Relaxed structures from a DFT study of Ti on Ga's site at the inversion domain boundary of the type IDB* on (10-10) in GaN (P63mc)

They can include metastable forms and reference structures, such as a clean host or a free molecule. Learned potentials proposed many of the starting structures, and made any amorphous part.

A guest at one site (Ga143N144Ti, charge +1), relaxed in r2SCAN:
288
Lattice="9.551 0 0 0 10.3685 0 0 0 33.1744" pbc="T T T"
Ga 3.207 10.32 0.848
Ga 9.528 10.32 0.848
N 0 3.188 0.873
N 3.185 3.188 0.873
N 6.368 3.19 0.874
Ga 3.188 5.146 0.865
Ga 6.368 5.144 0.864
Ga 9.547 5.146 0.865
N 3.185 8.374 0.873
N 6.368 8.375 0.874
N 9.55 8.374 0.873
Ga 6.368 10.327 0.86
N 1.592 0.591 1.806
N 4.776 0.598 1.794
N 7.959 0.598 1.794
Ga 1.592 2.58 1.777
Ga 4.779 2.554 1.785
Ga 7.957 2.554 1.785
N 1.592 5.783 1.796
N 4.776 5.78 1.793
N 7.959 5.78 1.793
Ga 1.592 7.727 1.762
Ga 4.78 7.729 1.784
Ga 7.955 7.729 1.784
N 1.592 3.183 3.631
N 4.776 3.188 3.63
N 7.959 3.188 3.63
Ga 4.779 5.147 3.63
Ga 7.956 5.147 3.63
Ga 1.592 5.151 3.633
N 1.592 8.414 3.631
N 4.777 8.374 3.63
N 7.958 8.374 3.63
Ti 1.592 10.349 3.634
Ga 4.799 10.321 3.621
Ga 7.936 10.321 3.621
N 0.009 0.592 4.545
N 3.175 0.592 4.545
N 0.002 5.784 4.55
N 3.182 5.784 4.55
N 6.368 0.6 4.553
Ga 3.193 2.578 4.552
Ga 6.368 2.554 4.55
Ga 9.543 2.578 4.552
N 6.368 5.78 4.551
Ga 3.205 7.725 4.558
Ga 6.368 7.726 4.55
Ga 9.531 7.725 4.558
N 0 3.2 6.384
N 3.184 3.2 6.384
N 6.368 3.201 6.383
Ga 0 5.149 6.41
Ga 3.184 5.149 6.41
Ga 6.368 5.147 6.406
N 0 8.385 6.385
N 3.184 8.385 6.385
N 6.368 8.385 6.382
Ga 3.188 10.322 6.439
Ga 6.368 10.327 6.408
Ga 9.547 10.322 6.439
N 1.592 0.594 7.281
N 4.778 0.595 7.279
N 7.957 0.595 7.279
Ga 1.592 2.578 7.285
Ga 4.779 2.578 7.284
Ga 7.957 2.578 7.284
N 1.592 5.773 7.282
N 4.776 5.775 7.281
N 7.959 5.775 7.281
Ga 1.592 7.751 7.285
Ga 4.78 7.754 7.285
Ga 7.955 7.754 7.285
Ga 1.592 0.664 9.245
Ga 4.777 0.663 9.242
Ga 7.959 0.663 9.242
N 1.592 2.643 9.218
N 4.776 2.642 9.218
N 7.959 2.642 9.218
Ga 1.592 5.843 9.241
Ga 4.776 5.843 9.239
Ga 7.959 5.843 9.239
N 1.592 7.825 9.218
N 4.776 7.825 9.218
N 7.96 7.825 9.218
N 0 0.029 10.113
N 3.184 0.029 10.113
N 6.368 0.029 10.113
Ga 0 3.27 10.111
Ga 3.185 3.27 10.111
Ga 6.368 3.27 10.111
N 0 5.213 10.115
N 3.184 5.213 10.115
N 6.368 5.213 10.115
Ga 0 8.452 10.11
Ga 3.184 8.452 10.11
Ga 6.368 8.452 10.11
N 0 2.629 11.947
N 3.184 2.629 11.947
N 6.368 2.629 11.947
N 0 7.814 11.947
N 3.184 7.814 11.947
N 6.368 7.814 11.947
Ga 0 0.68 11.966
Ga 3.184 0.68 11.966
Ga 6.368 0.68 11.966
Ga 0 5.864 11.966
Ga 3.184 5.864 11.966
Ga 6.368 5.864 11.966
N 1.592 0.036 12.867
N 4.776 0.036 12.867
N 7.959 0.036 12.867
Ga 1.592 3.266 12.872
Ga 4.776 3.266 12.872
Ga 7.959 3.266 12.872
N 1.592 5.22 12.867
N 4.776 5.22 12.867
N 7.959 5.22 12.867
Ga 1.592 8.45 12.872
Ga 4.776 8.45 12.872
Ga 7.959 8.45 12.872
Ga 1.592 0.675 14.713
Ga 4.776 0.675 14.713
Ga 7.959 0.675 14.713
N 1.592 2.628 14.705
N 4.776 2.627 14.705
N 7.959 2.627 14.705
Ga 1.592 5.859 14.713
Ga 4.776 5.859 14.713
Ga 7.959 5.859 14.713
N 1.592 7.812 14.705
N 4.776 7.812 14.705
N 7.959 7.812 14.705
N 0 0.035 15.624
N 3.184 0.035 15.624
N 6.368 0.035 15.624
Ga 0 3.266 15.628
Ga 3.184 3.266 15.628
Ga 6.368 3.266 15.628
N 0 5.219 15.624
N 3.184 5.219 15.624
N 6.368 5.219 15.624
Ga 0 8.45 15.628
Ga 3.184 8.45 15.628
Ga 6.368 8.45 15.628
Ga 0 0.674 17.466
Ga 3.184 0.674 17.466
Ga 6.368 0.674 17.466
N 0 2.627 17.462
N 3.184 2.627 17.462
N 6.368 2.627 17.462
Ga 0 5.858 17.466
Ga 3.184 5.858 17.466
Ga 6.368 5.858 17.466
N 0 7.811 17.462
N 3.184 7.811 17.462
N 6.368 7.811 17.462
N 1.592 0.035 18.381
N 4.776 0.035 18.381
N 7.959 0.035 18.381
Ga 1.592 3.267 18.381
Ga 4.776 3.267 18.381
Ga 7.959 3.267 18.381
N 1.592 5.22 18.381
N 4.776 5.22 18.381
N 7.959 5.22 18.381
Ga 1.592 8.451 18.381
Ga 4.776 8.451 18.381
Ga 7.959 8.451 18.381
Ga 1.592 0.674 20.221
Ga 4.776 0.674 20.221
Ga 7.959 0.674 20.221
N 1.592 2.628 20.219
N 4.776 2.628 20.219
N 7.959 2.628 20.219
Ga 1.592 5.858 20.221
Ga 4.776 5.858 20.221
Ga 7.959 5.858 20.221
N 1.592 7.812 20.219
N 4.776 7.812 20.219
N 7.959 7.812 20.219
N 0 0.037 21.138
N 3.184 0.037 21.138
N 6.368 0.037 21.138
Ga 0 3.272 21.128
Ga 3.184 3.272 21.128
Ga 6.368 3.272 21.128
N 0 5.222 21.138
N 3.184 5.222 21.138
N 6.368 5.222 21.138
Ga 0 8.456 21.128
Ga 3.184 8.456 21.128
Ga 6.368 8.456 21.128
Ga 0 0.677 22.982
Ga 3.184 0.677 22.982
Ga 6.368 0.677 22.982
N 0 2.621 22.971
N 3.184 2.621 22.971
N 6.368 2.621 22.971
Ga 0 5.861 22.982
Ga 3.184 5.861 22.982
Ga 6.368 5.861 22.982
N 0 7.806 22.971
N 3.184 7.806 22.971
N 6.368 7.806 22.971
N 1.592 0.049 23.866
N 4.776 0.049 23.866
N 7.959 0.049 23.866
Ga 1.592 3.253 23.854
Ga 4.776 3.253 23.854
Ga 7.959 3.253 23.854
N 1.592 5.234 23.866
N 4.776 5.234 23.866
N 7.959 5.234 23.866
Ga 1.592 8.437 23.854
Ga 4.776 8.437 23.854
Ga 7.959 8.437 23.854
N 1.592 3.187 25.805
N 4.776 3.187 25.805
N 7.959 3.187 25.805
Ga 1.592 5.168 25.807
Ga 4.776 5.168 25.807
Ga 7.959 5.168 25.807
N 1.592 8.372 25.805
N 4.776 8.372 25.805
N 7.959 8.372 25.805
Ga 1.592 10.353 25.807
Ga 4.776 10.353 25.807
Ga 7.959 10.353 25.807
N 0 0.614 26.701
N 3.184 0.614 26.701
N 6.367 0.614 26.701
Ga 0 2.558 26.678
Ga 3.184 2.558 26.678
Ga 6.367 2.558 26.678
N 0 5.798 26.701
N 3.184 5.798 26.701
N 6.367 5.798 26.701
Ga 0 7.742 26.678
Ga 3.184 7.742 26.678
Ga 6.367 7.742 26.678
N 0 3.195 28.534
N 3.184 3.195 28.534
N 6.367 3.195 28.534
Ga 0 5.144 28.533
Ga 3.184 5.144 28.533
Ga 6.367 5.145 28.533
N 0 8.379 28.534
N 3.184 8.379 28.534
N 6.367 8.379 28.534
Ga 0 10.328 28.532
Ga 3.184 10.328 28.532
Ga 6.367 10.329 28.532
Ga 1.592 2.557 29.439
Ga 4.776 2.558 29.44
Ga 7.959 2.558 29.44
Ga 1.592 7.74 29.439
Ga 4.776 7.741 29.44
Ga 7.959 7.741 29.44
N 1.592 0.603 29.454
N 4.775 0.603 29.453
N 7.96 0.603 29.453
N 1.592 5.787 29.454
N 4.776 5.787 29.453
N 7.959 5.787 29.453
N 1.592 3.192 31.291
N 4.776 3.192 31.292
N 7.959 3.192 31.292
Ga 1.592 5.145 31.281
Ga 4.777 5.145 31.282
Ga 7.958 5.145 31.282
N 1.592 8.376 31.292
N 4.776 8.377 31.292
N 7.959 8.377 31.292
Ga 1.592 10.327 31.279
Ga 4.778 10.329 31.278
Ga 7.957 10.329 31.278
N 0.001 0.601 32.21
N 3.183 0.601 32.21
N 6.368 0.6 32.21
Ga 0 2.556 32.196
Ga 3.184 2.556 32.196
Ga 6.368 2.554 32.199
N 0 5.783 32.211
N 3.184 5.783 32.211
N 6.368 5.784 32.21
Ga 3.185 7.734 32.193
Ga 6.368 7.736 32.199
Ga 9.55 7.734 32.193

A guest at one site (Ga143N144Ti, charge +1), relaxed in r2SCAN:
288
Lattice="9.551 0 0 0 10.3685 0 0 0 33.1744" pbc="T T T"
N 0.008 3.182 0.879
N 3.175 3.182 0.879
N 6.367 3.19 0.871
Ga 6.367 5.148 0.868
Ga 3.192 5.172 0.866
Ga 9.542 5.172 0.866
N 0.002 8.375 0.875
N 3.181 8.375 0.875
N 6.367 8.37 0.874
Ga 3.205 10.32 0.859
Ga 6.367 10.32 0.867
Ga 9.53 10.32 0.859
N 1.592 0.639 1.794
N 4.776 0.596 1.795
N 7.958 0.596 1.795
Ga 4.799 2.541 1.805
Ga 7.935 2.541 1.805
Ti 1.592 2.57 1.792
N 1.592 5.773 1.794
N 4.776 5.778 1.794
N 7.958 5.778 1.794
Ga 1.592 7.739 1.793
Ga 4.778 7.736 1.796
Ga 7.956 7.736 1.796
N 1.592 3.183 3.62
N 4.776 3.191 3.63
N 7.959 3.191 3.63
Ga 4.778 5.149 3.64
Ga 7.956 5.149 3.64
Ga 1.592 5.174 3.649
N 1.592 8.377 3.628
N 4.776 8.372 3.631
N 7.959 8.372 3.631
Ga 4.779 10.323 3.641
Ga 7.955 10.323 3.641
Ga 1.592 10.322 3.665
N 3.185 0.597 4.552
N 6.367 0.599 4.551
N 9.549 0.597 4.552
Ga 3.207 2.54 4.57
Ga 6.367 2.547 4.558
Ga 9.527 2.54 4.57
N -0.001 5.78 4.551
N 3.184 5.78 4.551
N 6.367 5.782 4.551
Ga 3.187 7.735 4.553
Ga 6.367 7.732 4.553
Ga 9.547 7.735 4.553
N 0.001 3.204 6.383
N 3.183 3.204 6.383
N 6.367 3.204 6.384
Ga 6.367 5.149 6.41
Ga -0.001 5.15 6.413
Ga 3.184 5.15 6.413
N 0 8.386 6.383
N 3.183 8.386 6.383
N 6.367 8.387 6.384
Ga 3.185 10.328 6.417
Ga 6.367 10.331 6.41
Ga 9.549 10.328 6.417
N 1.592 0.593 7.28
N 4.776 0.595 7.28
N 7.959 0.595 7.28
Ga 1.592 2.573 7.284
Ga 4.778 2.575 7.286
Ga 7.957 2.575 7.286
N 1.592 5.776 7.281
N 4.776 5.777 7.281
N 7.959 5.777 7.281
Ga 1.592 7.758 7.283
Ga 4.776 7.758 7.282
Ga 7.958 7.758 7.282
Ga 1.592 0.661 9.239
Ga 4.775 0.661 9.238
Ga 7.959 0.661 9.238
N 1.592 2.642 9.218
N 4.775 2.642 9.219
N 7.959 2.642 9.219
Ga 1.592 5.846 9.239
Ga 4.775 5.846 9.238
Ga 7.959 5.846 9.238
N 1.592 7.826 9.218
N 4.775 7.826 9.218
N 7.959 7.826 9.218
N 0 0.03 10.114
N 3.184 0.03 10.114
N 6.367 0.03 10.114
Ga 0 3.27 10.109
Ga 3.183 3.27 10.109
Ga 6.367 3.27 10.11
N 0 5.214 10.114
N 3.184 5.214 10.114
N 6.367 5.214 10.114
Ga 0 8.454 10.109
Ga 3.184 8.454 10.109
Ga 6.367 8.454 10.108
N 0 2.63 11.947
N 3.183 2.63 11.947
N 6.367 2.63 11.947
N 0 7.815 11.947
N 3.183 7.815 11.947
N 6.367 7.815 11.947
Ga 0 0.681 11.964
Ga 3.184 0.681 11.964
Ga 6.367 0.681 11.964
Ga 0 5.865 11.964
Ga 3.184 5.865 11.964
Ga 6.367 5.865 11.964
N 1.592 0.037 12.867
N 4.775 0.037 12.867
N 7.959 0.037 12.867
Ga 1.592 3.267 12.871
Ga 4.775 3.267 12.87
Ga 7.959 3.267 12.87
N 1.592 5.221 12.867
N 4.775 5.221 12.867
N 7.959 5.221 12.867
Ga 1.592 8.451 12.87
Ga 4.775 8.451 12.87
Ga 7.959 8.451 12.87
Ga 1.592 0.676 14.711
Ga 4.775 0.676 14.711
Ga 7.959 0.676 14.711
N 1.592 2.628 14.705
N 4.775 2.628 14.705
N 7.959 2.628 14.705
Ga 1.592 5.86 14.711
Ga 4.775 5.86 14.711
Ga 7.959 5.86 14.711
N 1.592 7.813 14.705
N 4.775 7.813 14.705
N 7.959 7.813 14.705
N 0 0.036 15.624
N 3.183 0.036 15.624
N 6.367 0.036 15.624
Ga 0 3.267 15.626
Ga 3.183 3.267 15.626
Ga 6.367 3.267 15.626
N 0 5.22 15.624
N 3.183 5.22 15.624
N 6.367 5.22 15.624
Ga 0 8.451 15.626
Ga 3.183 8.451 15.626
Ga 6.367 8.451 15.626
Ga 0 0.675 17.464
Ga 3.183 0.675 17.464
Ga 6.367 0.675 17.464
N 0 2.628 17.462
N 3.183 2.628 17.462
N 6.367 2.628 17.462
Ga 0 5.859 17.464
Ga 3.183 5.859 17.464
Ga 6.367 5.859 17.464
N 0 7.812 17.462
N 3.183 7.812 17.462
N 6.367 7.812 17.462
N 1.592 0.036 18.381
N 4.775 0.036 18.381
N 7.959 0.036 18.381
Ga 1.592 3.268 18.379
Ga 4.775 3.268 18.379
Ga 7.959 3.268 18.379
N 1.592 5.221 18.381
N 4.775 5.221 18.381
N 7.959 5.221 18.381
Ga 1.592 8.452 18.379
Ga 4.775 8.452 18.379
Ga 7.959 8.452 18.379
Ga 1.592 0.675 20.219
Ga 4.775 0.675 20.219
Ga 7.959 0.675 20.219
N 1.592 2.629 20.219
N 4.775 2.629 20.219
N 7.959 2.629 20.219
Ga 1.592 5.859 20.219
Ga 4.775 5.859 20.219
Ga 7.959 5.859 20.219
N 1.592 7.813 20.219
N 4.775 7.813 20.219
N 7.959 7.813 20.219
N 0 0.038 21.138
N 3.183 0.038 21.138
N 6.367 0.038 21.138
Ga 0 3.273 21.126
Ga 3.183 3.273 21.126
Ga 6.367 3.273 21.126
N 0 5.223 21.138
N 3.183 5.223 21.138
N 6.367 5.223 21.138
Ga 0 8.457 21.126
Ga 3.183 8.457 21.126
Ga 6.367 8.457 21.126
Ga 0 0.678 22.98
Ga 3.183 0.678 22.98
Ga 6.367 0.678 22.98
N 0 2.622 22.971
N 3.183 2.622 22.971
N 6.367 2.622 22.971
Ga 0 5.862 22.98
Ga 3.183 5.862 22.98
Ga 6.367 5.862 22.98
N 0 7.806 22.971
N 3.183 7.806 22.971
N 6.367 7.806 22.971
N 1.592 0.05 23.866
N 4.775 0.05 23.866
N 7.959 0.05 23.866
Ga 1.592 3.253 23.851
Ga 4.775 3.253 23.851
Ga 7.959 3.253 23.851
N 1.592 5.234 23.866
N 4.775 5.234 23.866
N 7.959 5.234 23.866
Ga 1.592 8.437 23.851
Ga 4.775 8.437 23.851
Ga 7.959 8.437 23.851
N 1.592 3.187 25.805
N 4.775 3.187 25.805
N 7.959 3.187 25.805
Ga 1.592 5.169 25.805
Ga 4.775 5.169 25.805
Ga 7.959 5.169 25.805
N 1.592 8.371 25.805
N 4.775 8.371 25.805
N 7.959 8.371 25.805
Ga 1.592 10.352 25.805
Ga 4.775 10.352 25.805
Ga 7.959 10.352 25.805
N 0 0.613 26.701
N 3.183 0.613 26.701
N 6.367 0.613 26.701
Ga 0 2.557 26.675
Ga 3.184 2.557 26.675
Ga 6.367 2.557 26.675
N 0 5.797 26.701
N 3.183 5.797 26.701
N 6.367 5.797 26.701
Ga 0 7.742 26.676
Ga 3.184 7.742 26.676
Ga 6.367 7.742 26.676
N -0.001 3.194 28.535
N 3.184 3.194 28.535
N 6.367 3.194 28.535
Ga -0.001 5.144 28.531
Ga 3.184 5.144 28.531
Ga 6.367 5.144 28.531
N 0 8.377 28.534
N 3.184 8.377 28.534
N 6.367 8.377 28.535
Ga -0.001 10.326 28.53
Ga 3.184 10.326 28.53
Ga 6.367 10.326 28.53
Ga 1.592 2.554 29.432
Ga 4.776 2.554 29.436
Ga 7.958 2.554 29.436
Ga 1.592 7.739 29.438
Ga 4.775 7.739 29.439
Ga 7.959 7.739 29.439
N 1.592 0.601 29.454
N 4.775 0.601 29.453
N 7.959 0.601 29.453
N 1.592 5.785 29.453
N 4.775 5.785 29.453
N 7.959 5.785 29.453
N 1.592 3.191 31.291
N 4.777 3.191 31.292
N 7.957 3.191 31.292
Ga 1.592 5.147 31.28
Ga 4.778 5.146 31.281
Ga 7.956 5.146 31.281
N 1.592 8.372 31.291
N 4.775 8.373 31.292
N 7.959 8.373 31.292
Ga 1.592 10.322 31.278
Ga 4.78 10.324 31.278
Ga 7.955 10.324 31.278
N 0 0.597 32.209
N 3.183 0.597 32.209
N 6.367 0.596 32.211
Ga 3.188 2.542 32.172
Ga 6.367 2.546 32.2
Ga 9.547 2.542 32.172
N 0 5.78 32.21
N 3.184 5.78 32.21
N 6.367 5.78 32.211
Ga -0.001 7.738 32.199
Ga 3.184 7.738 32.199
Ga 6.367 7.734 32.202

A guest at one site (Ga143N144Ti, charge +1), relaxed in r2SCAN:
288
Lattice="9.551 0 0 0 10.3685 0 0 0 33.1744" pbc="T T T"
N 0 3.182 0.873
N 3.185 3.187 0.873
N 6.367 3.187 0.873
Ga 0 5.149 0.873
Ga 3.187 5.146 0.871
Ga 6.365 5.146 0.871
N 0 8.415 0.873
N 3.185 8.373 0.872
N 6.367 8.373 0.872
Ti 0 10.348 0.874
Ga 3.208 10.319 0.862
Ga 6.344 10.319 0.862
N 1.584 0.591 1.788
N 4.776 0.599 1.795
N 7.968 0.592 1.788
Ga 1.601 2.581 1.8
Ga 4.776 2.556 1.799
Ga 7.951 2.581 1.8
N 1.59 5.784 1.792
N 4.776 5.779 1.793
N 7.962 5.784 1.792
Ga 1.613 7.728 1.807
Ga 4.776 7.729 1.799
Ga 7.938 7.728 1.807
N 1.592 3.19 3.631
N 4.776 3.19 3.631
N 7.959 3.19 3.631
Ga 1.592 5.149 3.644
Ga 4.776 5.145 3.641
Ga 7.959 5.149 3.644
N 1.592 8.375 3.632
N 4.776 8.374 3.63
N 7.959 8.375 3.632
Ga 4.776 10.326 3.643
Ga 1.596 10.322 3.672
Ga 7.955 10.322 3.672
N 3.186 0.601 4.549
N 6.366 0.601 4.549
N 3.184 5.782 4.55
N 6.368 5.782 4.55
N 0 0.6 4.551
Ga 0 2.553 4.556
Ga 3.187 2.553 4.555
Ga 6.365 2.553 4.555
N 0 5.782 4.551
Ga 0 7.728 4.557
Ga 3.188 7.73 4.557
Ga 6.363 7.73 4.557
N 0 3.203 6.383
N 3.184 3.204 6.383
N 6.368 3.204 6.383
Ga 0 5.148 6.412
Ga 3.184 5.148 6.41
Ga 6.368 5.148 6.41
N 0 8.388 6.383
N 3.184 8.388 6.383
N 6.368 8.388 6.383
Ga 0 10.332 6.418
Ga 3.185 10.332 6.414
Ga 6.367 10.332 6.414
N 1.593 0.595 7.279
N 4.776 0.596 7.279
N 7.959 0.595 7.28
Ga 1.593 2.576 7.282
Ga 4.776 2.577 7.282
Ga 7.959 2.576 7.282
N 1.592 5.778 7.28
N 4.776 5.778 7.279
N 7.959 5.778 7.28
Ga 1.592 7.758 7.282
Ga 4.776 7.759 7.282
Ga 7.959 7.758 7.282
Ga 1.592 0.662 9.237
Ga 4.776 0.662 9.237
Ga 7.959 0.661 9.237
N 1.592 2.642 9.218
N 4.776 2.642 9.218
N 7.96 2.642 9.218
Ga 1.592 5.845 9.236
Ga 4.776 5.845 9.236
Ga 7.959 5.845 9.236
N 1.592 7.826 9.218
N 4.776 7.826 9.218
N 7.96 7.826 9.218
N 0 0.029 10.113
N 3.184 0.029 10.113
N 6.367 0.029 10.113
Ga 0 3.27 10.107
Ga 3.184 3.27 10.107
Ga 6.368 3.27 10.107
N 0 5.214 10.113
N 3.184 5.214 10.113
N 6.368 5.214 10.113
Ga 0 8.453 10.107
Ga 3.184 8.453 10.107
Ga 6.368 8.453 10.107
N 0 2.63 11.947
N 3.184 2.63 11.947
N 6.368 2.63 11.947
N 0 7.814 11.947
N 3.184 7.814 11.947
N 6.368 7.814 11.947
Ga 0 0.68 11.962
Ga 3.184 0.68 11.962
Ga 6.368 0.68 11.962
Ga 0 5.864 11.962
Ga 3.184 5.864 11.962
Ga 6.368 5.864 11.962
N 1.592 0.036 12.866
N 4.776 0.036 12.866
N 7.959 0.036 12.866
Ga 1.592 3.266 12.869
Ga 4.776 3.266 12.869
Ga 7.96 3.266 12.869
N 1.592 5.22 12.866
N 4.776 5.22 12.866
N 7.959 5.22 12.866
Ga 1.592 8.45 12.869
Ga 4.776 8.45 12.869
Ga 7.96 8.45 12.869
Ga 1.592 0.675 14.709
Ga 4.776 0.675 14.709
Ga 7.96 0.675 14.709
N 1.592 2.627 14.704
N 4.776 2.627 14.704
N 7.96 2.627 14.704
Ga 1.592 5.859 14.709
Ga 4.776 5.859 14.709
Ga 7.96 5.859 14.709
N 1.592 7.812 14.704
N 4.776 7.812 14.704
N 7.96 7.812 14.704
N 0 0.035 15.623
N 3.184 0.035 15.623
N 6.368 0.035 15.623
Ga 0 3.266 15.624
Ga 3.184 3.266 15.624
Ga 6.368 3.266 15.624
N 0 5.219 15.623
N 3.184 5.219 15.623
N 6.368 5.219 15.623
Ga 0 8.45 15.624
Ga 3.184 8.45 15.624
Ga 6.368 8.45 15.624
Ga 0 0.674 17.462
Ga 3.184 0.674 17.462
Ga 6.368 0.674 17.462
N 0 2.627 17.461
N 3.184 2.627 17.461
N 6.368 2.627 17.461
Ga 0 5.858 17.462
Ga 3.184 5.858 17.462
Ga 6.368 5.858 17.462
N 0 7.811 17.461
N 3.184 7.811 17.461
N 6.368 7.811 17.461
N 1.592 0.035 18.38
N 4.776 0.035 18.38
N 7.959 0.035 18.38
Ga 1.592 3.267 18.377
Ga 4.776 3.267 18.377
Ga 7.959 3.267 18.377
N 1.592 5.219 18.38
N 4.776 5.219 18.38
N 7.96 5.219 18.38
Ga 1.592 8.451 18.377
Ga 4.776 8.451 18.377
Ga 7.959 8.451 18.377
Ga 1.592 0.673 20.217
Ga 4.776 0.673 20.217
Ga 7.959 0.673 20.217
N 1.592 2.628 20.218
N 4.776 2.628 20.218
N 7.959 2.628 20.218
Ga 1.592 5.858 20.217
Ga 4.776 5.858 20.217
Ga 7.959 5.858 20.217
N 1.592 7.812 20.218
N 4.776 7.812 20.218
N 7.959 7.812 20.218
N 0 0.037 21.137
N 3.184 0.037 21.137
N 6.368 0.037 21.137
Ga 0 3.272 21.124
Ga 3.184 3.272 21.124
Ga 6.368 3.272 21.124
N 0 5.222 21.137
N 3.184 5.222 21.137
N 6.368 5.222 21.137
Ga 0 8.456 21.124
Ga 3.184 8.456 21.124
Ga 6.368 8.456 21.124
Ga 0 0.677 22.978
Ga 3.184 0.677 22.979
Ga 6.368 0.677 22.979
N 0 2.621 22.971
N 3.184 2.621 22.971
N 6.368 2.621 22.971
Ga 0 5.861 22.979
Ga 3.184 5.861 22.979
Ga 6.368 5.861 22.979
N 0 7.805 22.971
N 3.184 7.805 22.971
N 6.368 7.805 22.971
Ga 1.592 3.253 23.85
Ga 4.776 3.253 23.85
Ga 7.959 3.253 23.85
Ga 1.592 8.437 23.85
Ga 4.776 8.437 23.85
Ga 7.959 8.437 23.85
N 1.592 0.049 23.866
N 4.776 0.05 23.866
N 7.96 0.049 23.866
N 1.592 5.234 23.866
N 4.776 5.234 23.866
N 7.96 5.234 23.866
N 1.592 3.186 25.804
N 4.776 3.187 25.804
N 7.959 3.186 25.804
Ga 1.592 5.168 25.804
Ga 4.776 5.168 25.804
Ga 7.959 5.168 25.804
N 1.592 8.371 25.805
N 4.776 8.371 25.804
N 7.959 8.371 25.805
Ga 1.592 10.352 25.803
Ga 4.776 10.352 25.803
Ga 7.96 10.352 25.803
N 0 0.612 26.701
N 3.184 0.613 26.7
N 6.368 0.613 26.7
Ga 0 2.557 26.674
Ga 3.184 2.558 26.675
Ga 6.368 2.558 26.675
N 0 5.796 26.701
N 3.184 5.797 26.7
N 6.368 5.797 26.7
Ga 0 7.74 26.674
Ga 3.184 7.741 26.674
Ga 6.367 7.741 26.674
N 0 3.192 28.534
N 3.184 3.193 28.534
N 6.368 3.193 28.534
Ga 0 5.142 28.53
Ga 3.185 5.143 28.53
Ga 6.367 5.142 28.53
N 0 8.376 28.534
N 3.184 8.378 28.534
N 6.367 8.378 28.534
Ga 0 10.324 28.528
Ga 3.187 10.326 28.527
Ga 6.365 10.326 28.527
Ga 1.593 2.558 29.436
Ga 4.776 2.556 29.44
Ga 7.959 2.558 29.436
Ga 1.593 7.736 29.434
Ga 4.776 7.738 29.439
Ga 7.958 7.736 29.434
N 1.591 0.602 29.453
N 4.776 0.601 29.452
N 7.961 0.602 29.453
N 1.592 5.784 29.453
N 4.776 5.785 29.453
N 7.96 5.784 29.453
N 1.593 3.188 31.29
N 4.776 3.19 31.291
N 7.959 3.188 31.29
Ga 1.596 5.146 31.282
Ga 4.776 5.143 31.282
Ga 7.956 5.146 31.282
N 1.594 8.374 31.29
N 4.776 8.375 31.291
N 7.958 8.374 31.29
Ga 1.616 10.32 31.266
Ga 4.776 10.326 31.277
Ga 7.936 10.32 31.266
N 0 0.591 32.222
N 3.184 0.599 32.211
N 6.367 0.599 32.211
Ga 0 2.581 32.195
Ga 3.187 2.555 32.203
Ga 6.365 2.555 32.203
N 0 5.784 32.213
N 3.184 5.78 32.21
N 6.367 5.78 32.21
Ga 0 7.729 32.179
Ga 3.188 7.73 32.202
Ga 6.364 7.73 32.202
